Relaxed structures from a DFT study of interstitial H in amorphous In-Ga-Zn oxide (In:Ga:Zn = 1:1:4)

They can include metastable forms and reference structures, such as a clean host or a free molecule. Learned potentials proposed many of the starting structures, and made any amorphous part.

A periodic cell (Ga12HIn12O84Zn48, charge +1), relaxed in r2SCAN:
157
Lattice="12.4607 0 0 0 12.4607 0 0 0 12.4607" pbc="T T T"
Zn 5.838 12.131 0.028
Zn 2.279 0.447 0.131
Zn 3.961 2.972 0.058
O 11.101 6.481 0.137
O 7.524 7.809 0.05
O 2.533 9.888 0.104
Zn 9.353 10.52 0.076
O 7.808 11.665 0.306
Zn 7.644 5.842 0.442
O 11.556 1.524 0.545
Zn 6.969 2.755 0.533
In 2.449 7.906 0.464
O 3.374 4.796 0.657
O 4.114 0.096 0.777
H 0.069 7.056 0.879
Ga 4.565 6.099 1.142
In 0.177 3.098 1.274
O 0.573 7.784 1.313
O 5.441 9.909 1.443
Zn 3.679 10.786 1.441
Ga 11.803 12.409 1.396
O 8.542 1.932 1.478
O 5.329 2.848 1.52
O 10.027 9.288 1.523
O 1.142 11.909 1.516
O 10.576 3.972 1.595
O 6.164 5.698 1.798
Ga 10.568 5.839 1.797
Zn 8.371 8.338 1.777
O 8.853 6.408 1.925
Zn 8.068 0.17 2.098
O 3.526 7.252 2.204
Zn 4.666 1.158 2.338
Zn 2.807 3.923 2.436
O 1.016 4.666 2.365
Zn 5.044 8.517 2.759
O 3.026 2.022 2.872
O 6.211 0.218 3.113
In 9.362 2.989 3.107
O 11.26 12.037 3.073
Zn 5.797 3.877 3.242
Zn 7.402 6.18 3.228
O 7.093 8.628 3.193
O 3.084 10.463 3.216
Ga 1.319 11.02 3.197
Zn 0.476 7.757 3.293
Zn 6.702 10.64 3.301
O 11.322 6.454 3.447
O 0.148 2.375 3.486
O 0.165 9.649 3.491
In 10.522 10.105 3.46
O 8.598 11.248 3.456
O 7.706 4.178 3.572
O 4.025 4.745 3.659
Ga 1.786 1.713 4.143
In 12.415 4.645 4.202
Ga 3.452 6.438 4.177
Zn 11.529 0.94 4.394
O 1.641 6.744 4.425
O 4.883 7.543 4.408
O 1.395 12.385 4.533
O 9.564 1.459 4.585
O 10.425 4.039 4.706
Zn 3.945 10.996 4.832
Zn 5.874 1.151 4.85
O 8.117 6.706 4.944
Zn 10.112 7.069 5.009
O 5.63 3.027 5.147
O 5.833 10.27 5.063
Zn 8.622 12.291 5.13
Zn 8.584 4.823 5.254
In 6.578 8.261 5.337
O 10.504 8.956 5.26
Zn 3.816 3.737 5.555
O 2.229 2.63 5.665
O 4.384 0.238 5.804
O 3.436 5.667 6.113
O 2.655 10.482 6.207
O 7.143 0.539 6.333
O 11.93 1.316 6.271
O 0.449 4.83 6.26
Ga 1.417 11.852 6.349
In 10.139 2.556 6.405
Zn 1.593 6.401 6.381
Zn 5.87 11.536 6.567
Zn 12.118 9.115 6.737
O 12.359 10.984 6.745
O 9.354 11.417 6.733
O 8.477 3.725 6.773
Zn 9.349 9.516 6.837
O 10.045 6.328 6.877
In 6.495 3.374 7.124
O 6.384 5.52 7.104
O 7.713 8.468 7.124
O 4.881 8.008 7.204
In 0.852 2.716 7.271
Ga 4.719 6.189 7.318
Zn 3.804 1.176 7.438
Zn 8.077 6.399 7.445
O 1.263 8.005 7.486
Zn 11.036 12.201 7.529
O 4.384 3.126 7.622
Zn 11.509 5.261 7.588
In 3.236 9.195 7.608
O 1.872 0.608 7.717
Zn 8.262 0.146 7.956
O 11.391 3.405 8
O 5.207 10.532 8.095
O 9.774 1.326 8.151
O 10.722 8.916 8.165
Zn 6.279 8.876 8.367
Zn 10.233 7.179 8.759
O 1.846 3.471 9.018
O 3.967 5.791 8.978
O 4.939 0.79 9.093
Ga 3.594 3.971 9.094
O 7.01 3.151 9.188
Zn 0.869 0.061 9.333
O 11.898 6.295 9.358
O 8.581 6.358 9.449
O 11.529 11.669 9.433
Ga 10.586 2.418 9.471
Ga 5.702 11.627 9.487
O 7.517 11.822 9.533
In 0.966 7.744 9.644
O 2.958 8.88 9.644
Zn 10.915 9.927 9.816
O 12.27 1.66 9.992
Ga 5.743 2.171 10.065
Zn 8.226 4.422 10.09
O 6.16 8.197 10.117
Zn 4.133 7.21 10.266
O 10.109 3.919 10.503
O 4.375 3.279 10.636
Zn 8.134 7.848 10.618
Zn 1.143 2.81 10.725
Zn 3.176 10.483 10.776
O 1.8 11.869 10.925
O 9.638 1.435 10.981
Zn 11.354 5.317 11
O 12.382 9.017 10.967
Zn 11.226 0.323 11.103
Zn 8.118 0.358 11.088
O 9.553 9.193 11.055
O 5.117 10.843 11.08
O 2.076 6.782 11.152
O 6.441 1.372 11.593
O 0.265 4.202 11.841
Zn 0.668 10.533 11.98
O 7.891 4.182 12.057
Zn 1.826 5.157 12.072
In 5.872 9.012 12.051
O 4.494 7.38 12.197
Zn 10.963 8.38 12.306
O 2.064 2.335 12.444
Zn 9.704 2.899 12.37
O 11.27 11.305 12.437

A periodic cell (Ga12HIn12O84Zn48, charge +1), relaxed in HSE06:
157
Lattice="12.4607 0 0 0 12.4607 0 0 0 12.4607" pbc="T T T"
O 7.518 7.812 0.039
Zn 5.835 12.121 0.014
Zn 2.283 0.442 0.137
Zn 3.95 2.98 0.052
O 2.532 9.879 0.101
Zn 9.359 10.53 0.08
O 11.121 6.487 0.151
O 7.816 11.682 0.307
Zn 7.645 5.846 0.442
Zn 6.963 2.756 0.533
In 2.472 7.909 0.467
O 11.561 1.531 0.565
O 3.363 4.796 0.668
O 4.116 0.079 0.78
H 0.07 7.063 0.866
Ga 4.564 6.087 1.137
In 0.17 3.102 1.275
O 0.615 7.746 1.313
O 5.432 9.875 1.407
Zn 3.684 10.765 1.446
Ga 11.81 12.411 1.397
O 8.539 1.948 1.487
O 5.321 2.85 1.519
O 10.024 9.296 1.524
O 1.139 11.907 1.516
O 10.579 3.978 1.616
O 6.166 5.71 1.784
Ga 10.579 5.842 1.805
Zn 8.372 8.333 1.763
O 8.864 6.41 1.92
Zn 8.06 0.181 2.097
O 3.558 7.261 2.191
Zn 4.659 1.155 2.326
Zn 2.802 3.92 2.45
O 1.003 4.641 2.391
Zn 5.107 8.482 2.739
O 3.028 2.023 2.899
O 6.21 0.227 3.122
In 9.351 2.993 3.111
O 11.271 12.032 3.071
Zn 7.417 6.151 3.22
O 7.124 8.67 3.194
O 3.069 10.485 3.217
Ga 1.307 11.025 3.197
Zn 5.784 3.862 3.253
Zn 0.494 7.753 3.287
Zn 6.721 10.666 3.337
In 10.528 10.109 3.45
O 0.147 2.37 3.497
O 11.338 6.438 3.455
O 0.157 9.65 3.472
O 8.618 11.263 3.459
O 7.696 4.168 3.571
O 4.024 4.748 3.658
Ga 1.782 1.708 4.155
In 12.377 4.6 4.197
Ga 3.488 6.446 4.182
Zn 11.522 0.942 4.394
O 1.712 6.84 4.436
O 4.972 7.477 4.382
O 1.389 12.383 4.542
O 9.567 1.47 4.583
O 10.406 4.029 4.708
Zn 3.928 10.983 4.839
Zn 5.875 1.146 4.879
O 8.131 6.7 4.93
Zn 10.118 7.073 5.012
O 5.815 10.247 5.059
Zn 8.638 12.296 5.136
O 5.626 3.025 5.165
O 10.498 8.964 5.244
Zn 8.57 4.815 5.259
In 6.615 8.263 5.308
Zn 3.808 3.733 5.558
O 2.213 2.632 5.673
O 4.378 0.229 5.811
O 3.446 5.663 6.111
O 0.44 4.848 6.223
O 2.656 10.484 6.235
O 7.142 0.496 6.326
O 11.918 1.321 6.277
In 10.131 2.553 6.408
Zn 1.6 6.406 6.351
Ga 1.42 11.853 6.354
Zn 5.853 11.515 6.56
O 9.366 11.421 6.741
O 8.457 3.697 6.758
Zn 12.117 9.124 6.752
Zn 9.353 9.52 6.83
O 12.373 10.986 6.763
O 10.042 6.322 6.881
In 6.481 3.406 7.135
O 6.385 5.535 7.113
O 7.699 8.477 7.104
O 4.84 8.007 7.209
In 0.846 2.704 7.272
Ga 4.715 6.192 7.317
Zn 3.803 1.167 7.448
Zn 8.074 6.424 7.457
O 1.256 7.995 7.504
Zn 11.039 12.206 7.532
O 4.387 3.122 7.628
Zn 11.519 5.257 7.575
In 3.204 9.177 7.613
O 1.864 0.609 7.719
Zn 8.267 0.151 7.95
O 11.397 3.403 7.986
O 5.204 10.537 8.104
O 9.769 1.343 8.153
O 10.714 8.918 8.164
Zn 6.249 8.875 8.345
Zn 10.248 7.171 8.75
O 1.843 3.459 9.009
O 3.966 5.778 8.972
O 4.937 0.788 9.101
Ga 3.587 3.964 9.087
O 6.99 3.166 9.188
Zn 0.866 0.06 9.341
O 11.907 6.295 9.359
O 8.587 6.373 9.45
O 11.525 11.676 9.438
Ga 10.588 2.423 9.468
Ga 5.706 11.629 9.486
O 7.513 11.843 9.532
O 2.943 8.879 9.641
In 0.961 7.741 9.655
Zn 10.917 9.93 9.814
O 12.265 1.665 9.992
Ga 5.734 2.174 10.061
Zn 8.224 4.427 10.093
O 6.168 8.21 10.106
Zn 4.106 7.199 10.258
O 10.11 3.923 10.491
O 4.365 3.277 10.628
Zn 8.127 7.868 10.608
Zn 1.137 2.811 10.728
Zn 3.181 10.48 10.78
O 1.801 11.864 10.926
O 9.638 1.444 10.983
Zn 11.358 5.313 11.004
O 12.379 9.014 10.96
Zn 11.22 0.333 11.103
Zn 8.108 0.378 11.089
O 9.552 9.203 11.057
O 5.123 10.835 11.071
O 2.069 6.792 11.16
O 6.428 1.379 11.589
O 0.27 4.202 11.851
In 5.858 8.989 12.032
Zn 0.669 10.532 11.976
O 7.897 4.183 12.059
Zn 1.817 5.174 12.088
O 4.495 7.356 12.18
Zn 10.947 8.378 12.295
Zn 9.693 2.903 12.372
O 11.275 11.317 12.436
O 2.059 2.332 12.45

A periodic cell (Ga12In12O84Zn48), relaxed in r2SCAN:
156
Lattice="12.4607 0 0 0 12.4607 0 0 0 12.4607" pbc="T T T"
O 10.779 6.465 0.009
Zn 2.3 0.46 0.135
Zn 3.938 3.012 0.056
O 7.53 7.808 0.098
Zn 11.331 8.313 0.087
O 2.575 9.899 0.09
Zn 9.408 10.435 0.096
Zn 5.868 12.103 0.057
O 7.855 11.64 0.325
Zn 6.96 2.755 0.54
Zn 7.681 5.853 0.47
In 2.315 7.932 0.522
O 11.575 1.497 0.554
O 3.35 4.83 0.658
O 4.133 0.103 0.782
Ga 4.544 6.142 1.124
In 0.155 3.091 1.278
O 0.445 7.948 1.271
O 5.464 9.932 1.439
Zn 3.687 10.788 1.438
Ga 11.835 12.388 1.413
O 8.536 1.943 1.486
O 5.313 2.87 1.515
O 10.575 3.98 1.59
O 10.063 9.281 1.601
O 1.177 11.91 1.551
Ga 10.579 5.874 1.735
O 6.135 5.713 1.797
Zn 8.405 8.325 1.803
O 8.845 6.39 1.998
Zn 8.101 0.167 2.099
O 3.504 7.274 2.208
Zn 4.675 1.171 2.335
O 1.02 4.671 2.332
Zn 2.81 3.93 2.434
Zn 5.036 8.544 2.756
O 3.037 2.036 2.885
O 6.219 0.235 3.118
In 9.355 3.021 3.104
O 11.261 12.05 3.086
Zn 5.778 3.899 3.236
Zn 7.363 6.191 3.245
Zn 0.463 7.781 3.187
O 7.087 8.633 3.207
O 3.115 10.466 3.225
Ga 1.344 11.011 3.229
Zn 6.715 10.647 3.302
O 11.309 6.464 3.421
O 0.158 2.395 3.492
In 10.543 10.117 3.504
O 8.605 11.262 3.478
O 7.683 4.181 3.586
O 0.188 9.675 3.637
O 4.008 4.764 3.672
Ga 1.793 1.728 4.152
In 12.41 4.696 4.178
Ga 3.428 6.469 4.156
Zn 11.529 0.964 4.39
O 1.606 6.748 4.387
O 4.852 7.582 4.413
O 1.425 12.399 4.547
O 9.565 1.479 4.581
O 10.424 4.057 4.707
Zn 3.959 11.019 4.842
Zn 5.881 1.17 4.851
O 8.089 6.709 4.962
Zn 10.095 7.067 4.986
O 5.843 10.294 5.073
Zn 8.628 12.31 5.14
O 5.62 3.043 5.154
Zn 8.577 4.833 5.263
In 6.564 8.277 5.346
O 10.487 8.95 5.285
Zn 3.811 3.767 5.56
O 2.24 2.638 5.677
O 4.397 0.256 5.815
O 3.426 5.698 6.118
O 0.445 4.843 6.244
O 2.672 10.506 6.223
O 7.149 0.562 6.343
O 11.938 1.326 6.267
In 10.147 2.567 6.402
Zn 1.576 6.425 6.353
Ga 1.42 11.866 6.36
Zn 5.881 11.554 6.581
Zn 12.11 9.125 6.713
O 9.357 11.425 6.742
O 8.473 3.717 6.771
O 12.367 10.996 6.762
O 10.034 6.335 6.868
Zn 9.349 9.522 6.867
In 6.491 3.38 7.133
O 6.377 5.524 7.125
O 7.708 8.483 7.126
O 4.897 8.018 7.213
In 0.854 2.73 7.272
Ga 4.713 6.2 7.332
Zn 3.805 1.19 7.446
Zn 8.068 6.424 7.459
O 1.269 8.02 7.47
O 4.38 3.139 7.628
Zn 11.501 5.27 7.571
In 3.246 9.199 7.607
Zn 11.04 12.197 7.555
O 1.875 0.622 7.728
Zn 8.268 0.16 7.964
O 11.396 3.413 7.997
O 9.787 1.329 8.149
O 5.218 10.541 8.102
O 10.74 8.929 8.177
Zn 6.292 8.88 8.399
Zn 10.232 7.194 8.763
O 1.847 3.477 9.023
O 3.96 5.793 8.99
O 4.95 0.798 9.097
Ga 3.595 3.97 9.108
O 7.009 3.158 9.198
O 11.902 6.289 9.329
Zn 0.871 0.074 9.35
Ga 10.588 2.415 9.474
O 8.588 6.365 9.451
Ga 5.713 11.633 9.498
O 11.537 11.672 9.455
O 7.526 11.844 9.54
In 0.951 7.747 9.626
O 2.962 8.874 9.637
Zn 10.93 9.918 9.867
O 12.274 1.674 10.004
Ga 5.76 2.164 10.085
Zn 8.218 4.45 10.091
O 6.279 8.237 10.145
Zn 3.98 7.163 10.33
O 10.09 3.911 10.48
O 4.388 3.277 10.642
Zn 1.127 2.856 10.737
Zn 8.225 7.871 10.676
Zn 3.196 10.478 10.771
O 12.439 9.039 10.948
O 1.832 11.888 10.925
O 9.646 1.435 10.996
Zn 11.303 5.343 10.982
Zn 8.146 0.327 11.123
Zn 11.237 0.327 11.131
O 9.599 9.197 11.077
O 5.13 10.852 11.085
O 2.044 6.783 11.164
O 6.458 1.357 11.608
O 0.215 4.218 11.852
In 5.883 8.998 12.047
Zn 0.708 10.543 11.985
O 7.888 4.187 12.068
Zn 1.712 5.234 12.21
O 4.45 7.423 12.199
Zn 9.679 2.936 12.356
O 2.053 2.349 12.451
O 11.317 11.29 12.453

A periodic cell (Ga12HIn12O84Zn48, charge -1), relaxed in r2SCAN:
157
Lattice="12.4607 0 0 0 12.4607 0 0 0 12.4607" pbc="T T T"
O 2.073 2.278 0.012
Zn 3.945 2.974 0.031
O 11.27 11.302 0.015
Zn 2.312 0.388 0.129
O 11.019 6.485 0.066
O 7.535 7.766 0.085
Zn 11.264 8.399 0.052
O 2.74 9.74 0.089
Zn 5.858 12.051 0.056
Zn 9.407 10.477 0.158
O 7.858 11.663 0.337
Zn 7.654 5.828 0.429
Zn 6.972 2.728 0.546
O 11.569 1.484 0.565
O 3.389 4.765 0.634
In 2.123 7.868 0.585
O 4.127 0.039 0.809
Ga 4.563 6.12 1.018
H 1.254 6.377 1.192
In 0.197 3.037 1.297
O 0.355 8.775 1.283
O 5.548 9.931 1.405
Ga 11.815 12.376 1.429
O 8.558 1.936 1.496
O 5.324 2.828 1.52
Zn 3.725 10.697 1.451
O 10.61 3.972 1.594
O 1.151 11.833 1.555
Ga 10.608 5.86 1.73
O 9.976 9.315 1.683
O 6.137 5.681 1.776
Zn 8.377 8.291 1.783
O 8.869 6.353 1.941
Zn 8.094 0.171 2.119
O 3.614 7.296 2.135
Zn 4.668 1.131 2.329
Zn 2.896 3.89 2.416
O 1.07 4.526 2.454
Zn 5.118 8.495 2.695
O 3.06 2.007 2.925
O 6.222 0.227 3.127
In 9.393 3.01 3.106
Zn 0.41 7.922 3.137
O 11.251 12.023 3.1
Zn 5.788 3.887 3.216
Zn 7.396 6.134 3.197
O 7.1 8.632 3.212
O 3.1 10.46 3.231
Zn 6.72 10.643 3.301
Ga 1.323 10.98 3.264
O 11.357 6.51 3.381
O 0.124 2.29 3.472
In 10.511 10.117 3.55
O 8.59 11.289 3.523
O 7.702 4.146 3.578
O 4.034 4.778 3.669
O 0.175 9.713 3.898
Ga 3.446 6.503 4.062
Ga 1.773 1.718 4.153
In 12.418 4.713 4.195
O 1.628 6.83 4.28
Zn 11.528 0.912 4.423
O 4.84 7.627 4.415
O 9.577 1.49 4.604
O 1.422 12.389 4.569
O 10.438 4.08 4.702
Zn 5.857 1.177 4.837
Zn 3.974 10.997 4.833
O 8.102 6.685 4.905
Zn 10.09 7.058 4.991
O 5.613 3.048 5.137
O 5.866 10.3 5.082
Zn 8.605 12.343 5.169
Zn 8.56 4.823 5.264
In 6.58 8.262 5.32
O 10.445 8.938 5.316
Zn 3.795 3.778 5.535
O 2.204 2.664 5.667
O 4.393 0.252 5.805
O 3.422 5.716 6.079
O 0.454 4.91 6.23
O 2.683 10.505 6.215
O 11.937 1.313 6.292
Zn 1.593 6.489 6.258
O 7.135 0.619 6.37
In 10.169 2.584 6.411
Ga 1.424 11.852 6.377
Zn 5.892 11.578 6.576
Zn 12.102 9.139 6.652
O 8.478 3.71 6.768
O 12.373 11.001 6.821
O 9.338 11.442 6.763
O 10.026 6.317 6.866
Zn 9.343 9.537 6.906
In 6.497 3.342 7.119
O 6.386 5.498 7.095
O 7.731 8.446 7.083
O 4.929 7.998 7.226
In 0.872 2.689 7.302
Ga 4.718 6.181 7.292
O 1.258 8.043 7.413
Zn 3.818 1.153 7.461
Zn 8.064 6.403 7.483
O 4.385 3.106 7.601
Zn 11.531 5.283 7.572
In 3.276 9.194 7.581
Zn 11.031 12.209 7.574
O 1.882 0.599 7.759
Zn 8.264 0.202 7.989
O 11.428 3.419 7.996
O 5.219 10.546 8.071
O 9.789 1.36 8.159
O 10.743 8.938 8.197
Zn 6.32 8.893 8.35
Zn 10.229 7.192 8.747
O 3.991 5.74 8.948
O 1.866 3.446 9.029
O 4.973 0.768 9.086
Ga 3.614 3.931 9.09
O 7.026 3.136 9.191
O 11.889 6.287 9.318
Zn 0.876 0.018 9.409
Ga 10.623 2.417 9.49
O 8.597 6.351 9.468
Ga 5.721 11.587 9.506
O 11.501 11.7 9.459
In 0.932 7.77 9.567
O 2.988 8.843 9.587
O 7.526 11.875 9.552
Zn 11.017 9.92 9.894
O 12.302 1.668 10.013
Ga 5.782 2.127 10.078
Zn 8.249 4.426 10.089
O 6.66 8.623 10.128
Zn 3.777 7.043 10.325
O 10.133 3.924 10.492
O 4.403 3.236 10.62
Zn 8.362 7.904 10.713
Zn 1.17 2.843 10.762
Zn 3.14 10.411 10.766
O 0.069 9.084 10.904
O 9.659 1.444 10.999
Zn 11.388 5.329 10.995
O 1.785 11.796 10.996
Zn 8.154 0.341 11.14
O 1.98 6.766 11.084
O 5.08 10.852 11.076
Zn 11.251 0.318 11.152
O 9.77 9.152 11.216
O 6.449 1.337 11.622
O 0.262 4.169 11.877
O 4.596 7.291 12.034
In 5.872 8.967 11.991
O 7.908 4.151 12.062
Zn 0.729 10.382 12.301
Zn 9.714 2.927 12.367
Zn 1.635 5.333 12.389

A periodic cell (Ga12HIn12O84Zn48, charge -1), relaxed in HSE06:
157
Lattice="12.4607 0 0 0 12.4607 0 0 0 12.4607" pbc="T T T"
O 2.073 2.272 0.019
Zn 3.939 2.979 0.023
Zn 11.265 8.39 0.036
O 11.277 11.314 0.014
Zn 5.855 12.042 0.044
Zn 2.315 0.38 0.138
O 11.03 6.474 0.075
O 7.539 7.772 0.076
O 2.739 9.722 0.09
Zn 9.419 10.484 0.166
O 7.865 11.676 0.338
Zn 7.65 5.835 0.434
Zn 6.963 2.732 0.543
O 11.583 1.487 0.583
O 3.388 4.763 0.639
In 2.117 7.867 0.597
O 4.129 0.021 0.817
Ga 4.565 6.116 1
H 1.287 6.38 1.229
In 0.186 3.045 1.294
O 0.353 8.769 1.265
O 5.549 9.899 1.37
Ga 11.822 12.375 1.43
O 8.55 1.951 1.505
O 5.316 2.828 1.52
Zn 3.737 10.67 1.453
O 10.606 3.971 1.615
O 1.15 11.834 1.558
Ga 10.614 5.858 1.737
O 9.975 9.328 1.694
O 6.136 5.696 1.768
Zn 8.386 8.29 1.774
O 8.877 6.356 1.939
Zn 8.082 0.18 2.117
O 3.643 7.308 2.111
Zn 4.657 1.129 2.322
Zn 2.881 3.89 2.418
O 1.05 4.517 2.457
Zn 5.188 8.456 2.667
O 3.06 2.013 2.955
O 6.217 0.236 3.139
In 9.371 3.012 3.112
Zn 0.416 7.927 3.137
O 11.253 12.031 3.098
Zn 5.768 3.878 3.225
Zn 7.41 6.109 3.193
O 7.138 8.673 3.216
O 3.091 10.481 3.23
Zn 6.737 10.666 3.338
Ga 1.322 10.992 3.264
O 11.37 6.491 3.385
O 0.128 2.311 3.502
In 10.515 10.13 3.544
O 8.606 11.306 3.528
O 7.686 4.139 3.58
O 4.022 4.777 3.665
O 0.164 9.729 3.869
Ga 3.477 6.513 4.044
Ga 1.773 1.721 4.175
In 12.377 4.657 4.182
O 1.694 6.918 4.267
Zn 11.523 0.924 4.422
O 4.931 7.553 4.38
O 9.579 1.5 4.606
O 1.417 12.393 4.579
O 10.412 4.068 4.702
Zn 3.961 10.986 4.84
Zn 5.857 1.176 4.869
O 8.115 6.681 4.897
Zn 10.098 7.063 4.997
O 5.848 10.277 5.08
O 5.604 3.05 5.156
Zn 8.619 12.347 5.177
Zn 8.55 4.817 5.269
In 6.613 8.263 5.295
O 10.448 8.946 5.303
Zn 3.78 3.783 5.54
O 2.186 2.665 5.692
O 4.385 0.243 5.813
O 3.429 5.719 6.073
O 0.434 4.953 6.173
Zn 1.598 6.504 6.209
O 2.685 10.502 6.237
O 11.92 1.306 6.302
O 7.134 0.572 6.361
In 10.159 2.581 6.416
Ga 1.427 11.845 6.38
Zn 5.873 11.554 6.572
Zn 12.098 9.142 6.678
O 8.456 3.683 6.753
O 12.388 10.996 6.84
O 9.349 11.443 6.771
O 10.02 6.308 6.87
Zn 9.347 9.537 6.898
In 6.479 3.382 7.13
O 6.382 5.519 7.11
O 7.717 8.457 7.065
O 4.894 8 7.234
In 0.865 2.642 7.324
Ga 4.707 6.187 7.291
O 1.257 8.033 7.426
Zn 3.82 1.146 7.471
Zn 8.061 6.429 7.495
O 4.388 3.103 7.61
Zn 11.55 5.278 7.553
In 3.249 9.179 7.588
Zn 11.033 12.209 7.574
O 1.875 0.59 7.763
Zn 8.267 0.205 7.983
O 11.439 3.413 7.976
O 5.213 10.55 8.083
O 9.782 1.378 8.163
O 10.731 8.935 8.198
Zn 6.298 8.893 8.337
Zn 10.248 7.175 8.736
O 3.977 5.731 8.94
O 1.866 3.425 9.026
O 4.971 0.765 9.092
Ga 3.606 3.927 9.085
O 7.005 3.153 9.19
O 11.904 6.281 9.312
Zn 0.871 0.004 9.421
Ga 10.623 2.419 9.488
O 8.601 6.369 9.47
Ga 5.725 11.588 9.508
O 11.494 11.706 9.463
In 0.935 7.76 9.572
O 2.974 8.838 9.584
O 7.52 11.898 9.551
Zn 11.02 9.921 9.891
O 12.299 1.67 10.006
Ga 5.774 2.13 10.071
Zn 8.244 4.435 10.091
O 6.675 8.664 10.116
Zn 3.762 7.033 10.322
O 10.131 3.927 10.475
O 4.396 3.234 10.612
Zn 8.361 7.927 10.708
Zn 1.166 2.836 10.769
Zn 3.143 10.4 10.775
O 0.072 9.079 10.884
O 9.661 1.454 11.006
Zn 11.392 5.323 10.994
O 1.787 11.788 11.001
Zn 8.145 0.358 11.142
O 1.974 6.775 11.1
O 5.082 10.847 11.07
Zn 11.247 0.329 11.155
O 9.778 9.159 11.222
O 6.437 1.345 11.616
O 0.267 4.168 11.883
O 4.64 7.255 11.999
In 5.872 8.95 11.97
O 7.911 4.156 12.063
Zn 0.728 10.373 12.297
Zn 9.695 2.938 12.367
Zn 1.635 5.335 12.397

A periodic cell (Ga12HIn12O84Zn48, charge +1), relaxed in r2SCAN:
157
Lattice="12.4607 0 0 0 12.4607 0 0 0 12.4607" pbc="T T T"
O 2.034 2.388 0.006
O 7.547 7.818 0.043
Zn 9.397 10.418 0.016
Zn 5.867 12.138 0.027
Zn 2.313 0.497 0.108
Zn 3.938 3.022 0.066
O 10.883 6.461 0.094
O 2.539 9.965 0.093
Zn 11.431 8.291 0.2
O 7.835 11.622 0.303
O 11.516 1.599 0.536
Zn 6.959 2.772 0.519
Zn 7.648 5.855 0.452
In 2.406 7.985 0.491
O 3.315 4.841 0.663
O 4.137 0.123 0.76
Ga 4.535 6.137 1.11
In 0.172 3.158 1.276
Ga 11.775 0.011 1.361
O 0.567 8.023 1.411
O 5.475 9.898 1.447
Zn 3.74 10.792 1.412
O 8.521 1.922 1.465
O 5.313 2.873 1.509
O 10.108 9.276 1.52
O 1.137 12.066 1.491
O 10.566 3.943 1.643
O 6.131 5.728 1.77
Ga 10.509 5.807 1.769
Zn 8.439 8.321 1.752
O 8.807 6.393 1.988
Zn 8.077 0.147 2.065
O 3.533 7.283 2.213
Zn 4.662 1.18 2.329
Zn 2.793 3.964 2.438
O 0.994 4.769 2.47
H 0.384 9.154 2.519
Zn 5.164 8.436 2.71
O 3.01 2.058 2.858
Zn 0.72 6.878 2.916
O 11.228 12.08 3.039
O 6.201 0.233 3.11
In 9.288 2.972 3.114
Ga 1.382 11.192 3.129
Zn 5.769 3.88 3.241
O 7.177 8.674 3.184
O 3.11 10.6 3.188
Zn 7.32 6.205 3.259
O 0.205 9.782 3.283
Zn 6.684 10.653 3.266
O 11.309 6.312 3.444
In 10.493 10.14 3.446
O 8.588 11.255 3.444
O 0.142 2.404 3.471
O 7.657 4.186 3.584
O 4.016 4.724 3.679
Ga 1.794 1.76 4.149
Ga 3.558 6.437 4.235
In 12.287 4.464 4.277
O 5.127 7.356 4.32
Zn 11.506 0.936 4.394
O 1.798 6.899 4.457
O 1.376 12.446 4.53
O 9.539 1.439 4.586
O 10.326 3.982 4.75
Zn 3.953 11.023 4.83
Zn 5.885 1.16 4.855
O 8.151 6.714 4.946
Zn 10.15 7.065 4.983
O 5.818 10.261 5.042
Zn 8.609 12.269 5.125
O 5.624 3.027 5.18
O 10.543 8.965 5.208
Zn 8.524 4.828 5.275
In 6.656 8.297 5.333
Zn 3.818 3.742 5.585
O 2.195 2.686 5.665
O 4.384 0.255 5.813
O 3.467 5.676 6.137
O 2.657 10.5 6.197
O 7.144 0.512 6.328
O 11.922 1.347 6.252
O 0.431 4.852 6.257
Zn 1.595 6.409 6.342
Ga 1.419 11.865 6.335
In 10.09 2.527 6.425
O 12.338 10.993 6.614
Zn 5.866 11.524 6.558
Zn 12.174 9.113 6.722
O 9.362 11.399 6.721
O 8.454 3.725 6.798
Zn 9.409 9.497 6.829
O 10.063 6.347 6.872
O 6.398 5.534 7.14
O 7.745 8.489 7.138
In 6.475 3.391 7.158
O 4.892 8.028 7.157
In 0.836 2.722 7.295
Ga 4.739 6.212 7.348
Zn 3.816 1.181 7.454
Zn 8.103 6.405 7.454
O 1.285 8.009 7.481
Zn 11.047 12.172 7.511
O 4.362 3.137 7.643
Zn 11.5 5.268 7.61
In 3.245 9.204 7.595
O 1.87 0.629 7.693
Zn 8.268 0.116 7.946
O 11.369 3.406 8
O 10.793 8.912 8.145
O 5.203 10.533 8.091
O 9.786 1.289 8.155
Zn 6.291 8.877 8.365
Zn 10.246 7.199 8.767
O 1.829 3.491 9.038
O 3.961 5.812 8.997
O 4.919 0.795 9.112
Ga 3.58 3.991 9.113
O 6.997 3.159 9.21
Zn 0.901 0.086 9.32
O 11.906 6.296 9.367
O 8.601 6.354 9.45
O 11.601 11.62 9.385
Ga 10.575 2.409 9.472
Ga 5.696 11.633 9.48
O 7.503 11.83 9.516
In 0.952 7.772 9.639
O 2.948 8.917 9.629
Zn 10.902 9.901 9.841
O 12.269 1.657 9.984
Ga 5.738 2.171 10.085
Zn 8.227 4.427 10.115
O 6.13 8.172 10.101
Zn 4.139 7.257 10.268
O 10.104 3.885 10.524
O 4.365 3.285 10.648
Zn 8.176 7.862 10.61
Zn 1.098 2.843 10.744
Zn 3.199 10.506 10.764
O 9.427 9.31 10.906
O 1.843 11.921 10.9
Zn 11.213 0.269 11.025
O 9.641 1.388 10.957
Zn 11.284 5.348 11.012
O 12.387 9.025 11.012
Zn 8.126 0.305 11.094
O 5.137 10.847 11.082
O 2.072 6.855 11.164
O 6.463 1.369 11.594
O 0.239 4.251 11.864
Zn 0.686 10.601 11.92
Zn 1.79 5.229 12.029
In 5.91 9.021 12.031
O 7.886 4.196 12.066
O 4.467 7.444 12.203
Zn 9.744 2.823 12.384
O 11.3 11.331 12.417
